Relaxed structures: Zn0.75Mg0.25Se/ZnSe on ZnSe(001)

Each layer is strained to the substrate's lattice, and an alloy is one quasirandom cell.

A superlattice of the two layers (Mg5Se48Zn43), relaxed in r2SCAN:
96
Lattice="7.9861 0 0 0 7.9861 0 0 0 34.3689" pbc="T T T"
Zn 7.982 0.001 0.741
Zn 0.005 3.995 0.757
Mg 4.002 3.987 0.77
Zn 3.992 7.982 0.763
Se 1.98 0.007 2.175
Se 6.004 0.003 2.186
Se 1.937 3.986 2.232
Se 6.062 3.991 2.245
Zn 1.96 1.981 3.634
Zn 6.032 1.981 3.639
Zn 1.964 6.006 3.606
Zn 6.03 6.006 3.63
Se 3.993 1.996 4.991
Se 3.986 5.993 4.966
Se 0.007 1.991 5.124
Se 0.019 5.998 5.095
Zn 0.023 4.012 6.548
Mg 3.983 4.007 6.524
Zn 0.022 7.97 6.543
Mg 3.984 7.975 6.523
Se 1.945 0.003 8.046
Se 6.043 4.052 8.001
Se 6.048 7.941 7.987
Se 1.951 3.992 8.064
Zn 1.961 1.983 9.489
Mg 6.036 1.994 9.476
Zn 1.963 6.005 9.478
Zn 6.028 6.01 9.473
Se 3.948 1.944 10.905
Se 3.997 6.034 10.851
Se 0.056 2.002 11.015
Se 0.003 5.99 10.952
Zn 0.024 4.014 12.411
Mg 3.986 4.001 12.372
Zn 0.017 7.971 12.399
Zn 3.978 7.966 12.354
Se 2.009 7.972 13.821
Se 5.981 7.98 13.791
Se 1.96 4.005 13.884
Se 6.04 3.997 13.854
Zn 5.998 1.978 15.238
Zn 1.987 1.978 15.255
Zn 1.989 6.007 15.278
Zn 5.998 6.007 15.252
Se 3.997 1.991 16.657
Se 7.981 1.98 16.673
Se 4 5.994 16.671
Se 7.979 6.003 16.687
Zn 3.994 0.004 18.089
Zn 7.98 0.003 18.106
Zn 3.993 3.988 18.078
Zn 7.98 3.987 18.076
Se 1.998 0.001 19.508
Se 5.981 0.001 19.514
Se 1.994 3.99 19.493
Se 5.985 3.99 19.499
Zn 1.993 1.999 20.921
Zn 5.982 1.999 20.926
Zn 1.993 5.985 20.918
Zn 5.981 5.985 20.922
Se 3.986 1.997 22.34
Se 7.982 1.997 22.337
Se 3.986 5.987 22.337
Se 7.981 5.987 22.334
Zn 3.986 3.993 23.755
Zn 7.98 3.993 23.753
Zn 3.986 7.984 23.753
Zn 7.98 7.984 23.752
Se 1.991 3.992 25.17
Se 5.983 3.992 25.169
Se 1.99 7.985 25.172
Se 5.983 7.985 25.171
Zn 1.992 1.997 26.589
Zn 5.982 1.997 26.588
Zn 1.993 5.987 26.59
Zn 5.982 5.987 26.589
Se 3.988 1.998 28.007
Se 7.981 2.001 28.001
Se 3.988 5.986 28.008
Se 7.981 5.983 28.001
Zn 3.99 -0.001 29.42
Zn 3.989 3.992 29.43
Zn 7.983 3.992 29.427
Zn 7.983 7.985 29.404
Se 1.984 0 30.825
Se 5.997 0 30.823
Se 1.992 3.992 30.852
Se 5.987 3.992 30.85
Zn 1.982 1.981 32.259
Zn 6.002 1.981 32.256
Zn 1.983 6.004 32.255
Zn 6 6.004 32.253
Se 3.994 1.94 33.651
Se 7.984 2 33.693
Se 3.993 6.04 33.654
Se 7.984 5.988 33.693
